Relaxed structures from a DFT study of an O vacancy near the interface of SiO2 on Si(111)

They can include metastable forms and reference structures, such as a clean host or a free molecule. Learned potentials proposed many of the starting structures, and made any amorphous part.

A periodic cell (H6O84Si182, charge +1, net moment 1 μB), relaxed in HSE06:
272
Lattice="11.5491 0 0 0 13.3358 0 -0.2515 0.7446 30.4363" pbc="T T T"
Si 9.558 3.632 0.559
Si 7.62 0.169 0.686
Si 11.474 0.294 0.697
Si 0.001 6.913 0.708
Si 3.707 6.938 0.712
Si 1.85 10.272 0.719
Si 5.608 10.347 0.674
Si 9.614 10.283 0.674
Si 3.772 0.368 0.805
Si 1.907 3.475 0.803
Si 7.624 6.864 0.799
Si 5.704 3.557 0.97
Si 7.601 9.181 1.317
Si 7.7 2.428 1.416
Si 11.437 2.5 1.49
Si 1.862 5.74 1.497
Si 5.648 5.844 1.511
Si 9.597 5.81 1.48
Si 11.495 9.137 1.498
Si 3.757 9.156 1.505
Si 1.849 12.504 1.466
Si 5.671 12.518 1.533
Si 9.573 12.481 1.491
Si 3.775 2.477 1.767
Si 7.622 9.155 3.727
Si 7.643 2.469 3.816
Si 9.582 5.804 3.835
Si 11.479 9.137 3.845
Si 1.853 12.487 3.831
Si 9.557 12.477 3.842
Si 11.461 2.49 3.853
Si 1.857 5.782 3.856
Si 5.681 5.797 3.876
Si 3.775 9.145 3.852
Si 5.691 12.488 3.879
Si 3.803 2.491 4.068
Si 9.554 1.356 4.635
Si 7.64 4.699 4.596
Si 1.851 8.018 4.62
Si 5.716 8.048 4.599
Si 9.531 8.041 4.591
Si 3.763 11.369 4.645
Si 7.626 11.353 4.601
Si 11.479 11.364 4.622
Si 1.824 1.357 4.664
Si 5.744 1.355 4.69
Si 3.77 4.727 4.719
Si 11.479 4.697 4.658
Si 1.839 1.354 7.02
Si 5.729 1.354 7.031
Si 9.548 1.361 6.991
Si 3.782 4.71 7.049
Si 7.636 4.702 6.958
Si 11.482 4.699 7.003
Si 1.856 8.021 6.972
Si 5.715 8.035 6.967
Si 9.544 8.033 6.964
Si 7.633 11.349 6.965
Si 3.771 11.364 7.001
Si 11.475 11.361 6.976
Si 7.641 0.225 7.78
Si 11.458 0.237 7.789
Si 3.779 0.251 7.79
Si 1.849 3.584 7.786
Si 5.724 3.589 7.765
Si 9.548 3.588 7.756
Si 3.785 6.937 7.776
Si 7.626 6.92 7.768
Si 11.475 6.928 7.761
Si 1.839 10.239 7.76
Si 9.554 10.249 7.77
Si 5.705 10.254 7.764
Si 1.855 3.583 10.132
Si 5.734 3.586 10.108
Si 9.552 3.591 10.104
Si -0.06 6.924 10.12
Si 3.787 6.921 10.123
Si 7.626 6.92 10.134
Si 1.833 10.229 10.113
Si 5.709 10.251 10.125
Si 9.559 10.251 10.135
Si 7.634 13.563 10.128
Si 11.455 13.57 10.145
Si 3.78 0.251 10.154
Si -0.087 2.471 10.882
Si 3.802 2.502 10.885
Si 7.648 2.452 10.886
Si 1.865 5.805 10.911
Si 5.697 5.794 10.914
Si 9.564 5.816 10.887
Si 3.77 9.142 10.882
Si 7.636 9.147 10.916
Si 1.84 12.445 10.886
Si 5.707 12.466 10.93
Si -0.086 9.127 10.951
Si 9.531 12.463 10.962
Si 7.665 2.447 13.232
Si -0.08 2.471 13.223
Si 3.819 2.528 13.23
Si 9.583 5.818 13.234
Si 3.766 9.136 13.222
Si 1.832 12.427 13.229
Si 1.879 5.8 13.273
Si 5.693 5.779 13.272
Si -0.099 9.115 13.328
Si 7.642 9.147 13.276
Si 5.706 12.469 13.294
Si 9.507 12.47 13.333
Si 1.888 1.355 13.83
Si 7.667 4.678 13.939
Si 5.698 8.026 13.95
Si 5.716 1.386 14.011
Si -0.055 4.686 14.019
Si 3.768 11.341 14.023
Si 9.575 1.372 14.109
Si 1.868 8.017 14.053
Si 9.511 7.996 14.14
Si 11.431 11.354 14.068
Si 3.772 4.712 14.179
Si 7.589 11.335 14.173
Si 1.933 1.331 16.112
Si 7.698 4.638 16.255
Si 5.694 8.02 16.266
Si 5.714 1.395 16.351
Si -0.022 4.694 16.366
Si 1.879 8.017 16.407
Si 3.736 11.326 16.368
Si 11.372 11.346 16.424
Si 9.608 1.391 16.499
Si 9.47 7.927 16.538
Si 3.778 4.718 16.622
Si 7.542 11.31 16.587
Si 3.798 13.568 17.019
Si 1.819 3.439 17.134
Si 1.763 10.257 17.091
Si 0.073 13.608 17.051
Si 7.609 13.619 17.14
Si 5.803 3.62 17.155
Si 9.62 3.658 17.246
Si 7.442 6.764 17.17
Si -0.043 6.906 17.168
Si 3.853 7.033 17.306
Si 5.553 10.135 17.268
Si 9.48 10.153 17.303
H 3.745 13.611 18.498
O 0.557 13.785 18.626
O 1.531 2.99 18.711
O 6.906 6.43 18.72
O 1.655 10.293 18.722
O 7.418 0.489 18.762
O 6.14 3.844 18.763
O 9.739 3.884 18.886
O 4.145 7.422 18.908
O 5.249 9.829 18.881
O 9.521 9.97 18.952
Si 1.198 1.632 19.528
Si 0.169 6.799 19.498
Si 6.562 5.133 19.66
Si 4.544 8.709 19.849
H 1.217 5.826 19.88
O 10.264 6.244 20.048
O 0.602 8.269 20.087
Si 1.619 9.539 20.139
O 7.939 11.666 20.133
Si 8.015 13.273 20.137
Si 9.531 4.796 20.222
O 2.539 1.103 20.259
O 9.54 13.752 20.298
Si 8.888 10.384 20.378
O 7.936 4.875 20.468
O 3.146 9.171 20.513
O 0.111 1.909 20.685
O 5.308 5.311 20.688
O 5.538 8.48 21.133
O 7.997 9.226 21.059
O 1.117 10.615 21.222
O 7.19 0.53 21.354
Si 10.635 0.874 21.383
O 10.051 10.727 21.423
O 4.753 1.454 21.56
O 10.149 4.149 21.554
Si 3.153 1.502 21.687
O -0.124 12.901 21.886
Si 6.723 9.129 22.049
Si -0.112 11.293 21.991
O 2.639 2.989 22.101
Si 5.159 5.455 22.293
Si 6.03 0.903 22.366
O 9.979 1.728 22.597
O 1.406 6.946 22.562
O 6.333 10.583 22.644
O 6.617 6.006 22.696
O 3.933 6.423 22.759
O 2.658 13.811 22.846
Si 10.384 3.28 22.881
H 0.634 7.378 22.926
O 5.044 4.07 23.13
O 5.595 12.967 23.233
O 0.36 3.324 23.348
O 6.616 2.006 23.381
O 7.119 8.334 23.427
Si 1.943 3.402 23.51
O 0.008 10.887 23.537
Si 2.528 6.386 23.584
Si 6.048 11.576 23.873
O 2.321 4.858 24.018
Si 7.016 6.833 24
O 9.56 3.885 24.12
Si 5.906 3.204 24.204
Si 2.318 0.76 24.407
O 2.457 2.353 24.64
O 8.383 6.234 24.648
O 0.797 13.68 24.699
O 4.825 11.079 24.798
O 7.104 3.995 24.947
Si 0.719 10.63 24.944
O 2.298 10.933 24.945
O 7.324 11.799 24.868
H 9.889 13.192 24.879
O 2.37 7.178 25.003
Si 8.565 4.667 25.086
O 5.786 6.593 25.059
O 0.579 9.067 25.27
O 3.352 13.29 25.348
Si 3.556 11.701 25.572
Si 11.143 13.124 25.624
O 0.007 11.599 26.024
Si 1.458 7.976 26.065
Si 7.501 12.009 26.462
O 9.063 4.595 26.628
Si 5.748 6.425 26.656
O 0.331 7.178 26.938
O 8.92 11.385 26.939
O 7.392 13.578 26.867
O 11.008 0.667 26.965
O 6.991 7.324 27.101
O 5.933 4.906 27.238
O 2.441 8.642 27.172
O 3.758 11.486 27.169
O 4.343 6.871 27.266
O 6.354 11.226 27.254
O 1.633 1.867 27.849
O 10.989 3.197 27.811
O 3.718 3.512 27.846
O 10.633 9.434 27.775
O 6.032 2.307 27.863
O 8.602 2.333 27.871
Si 9.46 3.692 27.904
Si 7.348 1.363 28.016
Si 0.034 1.706 28.029
Si 5.286 3.696 28.041
O 9.438 7.122 28.003
Si 10.887 7.839 28.036
Si 3.705 8.133 28.03
Si 4.996 10.875 28.011
O 4.827 9.277 28.115
Si 9.347 10.364 28.116
Si 7.974 7.743 28.278
O 8.114 9.343 28.387
Si 2.663 2.684 28.765
O 9.226 4.423 29.338
O 11.222 1.131 29.493
O -0.05 7.635 29.512
O 3.299 7.67 29.512
O 9.568 11.195 29.479
O 5.076 11.432 29.518
O 7.323 14.044 29.485
H 5.433 4.118 29.596
O 7.295 7.218 29.633
O 3.491 1.601 29.65
O 1.888 3.8 29.651
H 1.605 10.995 29.664

A periodic cell (H6O84Si182), relaxed in HSE06:
272
Lattice="11.5491 0 0 0 13.3358 0 -0.2515 0.7446 30.4363" pbc="T T T"
Si 7.596 0.224 0.614
Si 9.568 3.634 0.57
Si 9.6 10.28 0.64
Si 11.466 0.29 0.687
Si 3.808 0.411 0.738
Si 2.012 3.466 0.672
Si 0.044 6.909 0.724
Si 3.776 6.952 0.731
Si 1.87 10.292 0.719
Si 5.623 10.348 0.68
Si 5.704 3.616 0.813
Si 7.638 6.864 0.848
Si 7.608 9.182 1.338
Si 7.668 2.473 1.395
Si 11.506 2.524 1.404
Si 1.878 12.539 1.425
Si 9.542 12.495 1.436
Si 1.918 5.725 1.459
Si 9.628 5.816 1.492
Si 3.769 9.169 1.516
Si 11.502 9.152 1.469
Si 5.681 12.535 1.499
Si 5.678 5.831 1.576
Si 3.846 2.511 1.727
Si 7.627 9.168 3.742
Si 7.656 2.477 3.781
Si 11.493 2.505 3.79
Si 1.883 5.778 3.829
Si 9.597 5.81 3.843
Si 11.482 9.151 3.822
Si 1.863 12.508 3.8
Si 9.549 12.492 3.8
Si 5.694 5.829 3.907
Si 3.784 9.16 3.86
Si 5.695 12.506 3.853
Si 3.8 2.494 4.021
Si 1.835 1.371 4.649
Si 9.572 1.378 4.592
Si 7.648 4.703 4.596
Si 11.502 4.699 4.639
Si 1.855 8.02 4.597
Si 5.721 8.066 4.625
Si 9.542 8.051 4.589
Si 3.767 11.389 4.632
Si 7.628 11.373 4.592
Si 11.481 11.384 4.586
Si 5.75 1.374 4.666
Si 3.785 4.724 4.716
Si 1.835 1.363 7.007
Si 5.729 1.366 7.01
Si 9.56 1.374 6.959
Si 3.781 4.714 7.045
Si 7.642 4.709 6.957
Si 11.49 4.703 6.99
Si 1.854 8.027 6.955
Si 9.546 8.045 6.962
Si 5.715 8.056 6.983
Si 3.77 11.379 6.993
Si 7.632 11.367 6.958
Si 11.473 11.376 6.952
Si 1.834 10.249 7.746
Si 7.646 0.246 7.765
Si 11.457 0.247 7.78
Si 3.778 0.266 7.781
Si 1.849 3.588 7.791
Si 5.726 3.597 7.764
Si 9.554 3.596 7.752
Si 3.782 6.944 7.771
Si 7.627 6.929 7.769
Si 11.475 6.933 7.755
Si 5.704 10.274 7.771
Si 9.553 10.264 7.762
Si 3.772 0.262 10.147
Si 1.846 3.587 10.139
Si 5.729 3.592 10.109
Si 9.548 3.601 10.105
Si -0.068 6.931 10.119
Si 3.778 6.928 10.12
Si 7.621 6.931 10.136
Si 1.823 10.236 10.105
Si 5.702 10.266 10.131
Si 9.55 10.263 10.132
Si 7.63 13.578 10.119
Si 11.446 13.577 10.14
Si 3.797 2.508 10.893
Si 7.642 2.463 10.894
Si 11.451 2.476 10.893
Si 1.857 5.812 10.914
Si 5.69 5.802 10.914
Si 9.556 5.827 10.897
Si 3.761 9.15 10.882
Si 7.628 9.158 10.925
Si 1.831 12.453 10.882
Si 5.701 12.483 10.929
Si 11.451 9.135 10.953
Si 9.521 12.473 10.964
Si -0.101 2.474 13.237
Si 3.808 2.53 13.24
Si 7.652 2.456 13.245
Si 3.751 9.14 13.225
Si 1.817 12.434 13.227
Si 1.864 5.806 13.275
Si 5.68 5.785 13.276
Si 9.565 5.834 13.25
Si 11.429 9.121 13.335
Si 7.627 9.159 13.291
Si 5.689 12.481 13.294
Si 9.49 12.478 13.34
Si 1.872 1.361 13.838
Si 5.707 1.391 14.033
Si -0.072 4.694 14.024
Si 7.652 4.688 13.959
Si 5.685 8.03 13.962
Si 3.753 11.347 14.024
Si 9.552 1.374 14.137
Si 1.849 8.023 14.057
Si 11.416 11.362 14.072
Si 3.757 4.716 14.182
Si 9.49 8.011 14.177
Si 7.566 11.352 14.185
Si 1.906 1.335 16.119
Si 7.676 4.642 16.279
Si 5.67 8.013 16.282
Si 5.694 1.393 16.378
Si -0.048 4.702 16.368
Si 1.849 8.02 16.41
Si 3.712 11.326 16.37
Si 11.351 11.354 16.429
Si 9.572 1.386 16.537
Si 3.755 4.716 16.624
Si 9.433 7.949 16.594
Si 7.5 11.331 16.602
Si 3.771 13.566 17.027
Si 1.791 3.446 17.137
Si 1.74 10.258 17.101
Si 0.048 13.613 17.066
Si 5.778 3.618 17.171
Si 7.404 6.755 17.224
Si -0.071 6.912 17.184
Si 7.57 13.627 17.23
Si 9.603 3.657 17.26
Si 3.819 7.026 17.305
Si 5.522 10.128 17.281
Si 9.443 10.202 17.325
H 3.719 13.596 18.505
O 0.54 13.789 18.64
O 1.491 3.003 18.714
O 1.648 10.286 18.734
O 6.114 3.816 18.782
O 6.85 6.398 18.766
O 7.363 0.486 18.857
O 9.741 3.88 18.898
O 4.101 7.397 18.912
O 5.215 9.808 18.891
O 9.469 10.159 18.979
Si 1.185 1.639 19.533
Si 0.148 6.797 19.512
Si 6.534 5.086 19.706
H 1.194 5.825 19.902
Si 4.517 8.677 19.854
O 10.239 6.244 20.058
O 0.577 8.27 20.096
O 2.546 1.131 20.237
Si 9.526 4.785 20.237
Si 1.602 9.534 20.153
Si 7.974 13.369 20.268
O 9.522 13.803 20.33
Si 8.843 10.461 20.436
O 7.882 11.761 20.367
O 7.93 4.84 20.48
O 3.127 9.154 20.53
O 0.123 1.899 20.714
O 5.295 5.193 20.765
O 7.963 9.232 20.99
O 5.529 8.403 21.11
O 1.092 10.613 21.229
Si 10.632 0.882 21.417
O 7.242 0.756 21.498
O 4.763 1.456 21.543
O 10.027 10.7 21.488
O 10.165 4.147 21.563
Si 3.166 1.523 21.665
O -0.154 12.888 21.909
Si 6.723 9.056 22.013
Si -0.129 11.28 22.025
O 2.7 3.024 22.081
Si 5.157 5.379 22.374
Si 5.964 0.899 22.457
O 9.986 1.742 22.631
O 1.427 6.965 22.579
O 6.628 5.923 22.722
O 6.299 10.467 22.653
O 3.943 6.388 22.784
O 2.647 13.831 22.814
Si 10.436 3.287 22.891
H 0.663 7.407 22.951
O 5.56 12.82 23.07
O 0.426 3.26 23.294
O 5.005 4.054 23.307
O 7.196 8.258 23.353
Si 1.994 3.402 23.496
Si 2.537 6.387 23.606
O 0.026 10.877 23.566
O 6.237 1.834 23.735
Si 6.043 11.508 23.841
O 2.299 4.861 24.037
Si 7.051 6.791 23.995
O 9.716 3.941 24.16
Si 2.346 0.757 24.388
Si 5.83 3.227 24.447
O 2.53 2.35 24.615
O 8.427 6.225 24.643
O 0.831 13.693 24.714
O 7.243 3.922 24.825
O 4.84 11.047 24.805
O 7.324 11.79 24.81
H 9.934 13.152 24.839
O 2.319 10.937 24.948
O 2.391 7.179 25.019
Si 0.744 10.627 24.975
Si 8.64 4.667 25.088
O 5.818 6.626 25.05
O 0.61 9.066 25.309
O 3.402 13.284 25.303
Si 3.583 11.696 25.574
Si 11.165 13.127 25.625
O 0.051 11.613 26.048
Si 1.487 7.968 26.1
Si 7.566 11.976 26.407
O 9.093 4.605 26.636
Si 5.742 6.302 26.638
Si 5.141 3.275 26.719
O 8.95 11.251 26.836
O 7.625 13.528 26.829
O 10.973 0.688 26.939
O 5.792 4.744 27.032
O 0.36 7.152 26.951
O 7.043 7.064 27.164
O 2.477 8.623 27.2
O 6.383 11.289 27.236
O 3.788 11.5 27.168
O 4.371 6.843 27.258
O 3.687 3.245 27.436
O 5.979 2.112 27.474
O 10.646 9.382 27.794
Si 7.324 1.351 27.91
O 1.604 1.792 27.903
O 8.531 2.392 27.89
O 10.969 3.178 27.856
Si 9.445 3.705 27.931
Si 0.009 1.682 28.05
Si 3.777 8.121 28.019
O 4.902 9.268 28.005
Si 5.041 10.871 27.987
O 9.481 7.061 28.063
Si 10.918 7.795 28.065
Si 9.322 10.278 28.07
Si 7.99 7.638 28.296
O 8.087 9.247 28.268
Si 2.771 2.646 28.62
O 7.199 0.776 29.414
O 9.237 4.46 29.35
O 9.477 11.133 29.429
O 11.149 1.065 29.481
O 2.107 3.847 29.516
O 0.009 7.611 29.527
O 3.415 7.721 29.527
O 5.104 11.372 29.51
O 3.578 1.598 29.573
O 7.318 7.221 29.685
H 1.638 10.994 29.664
H 5.3 4.372 29.768
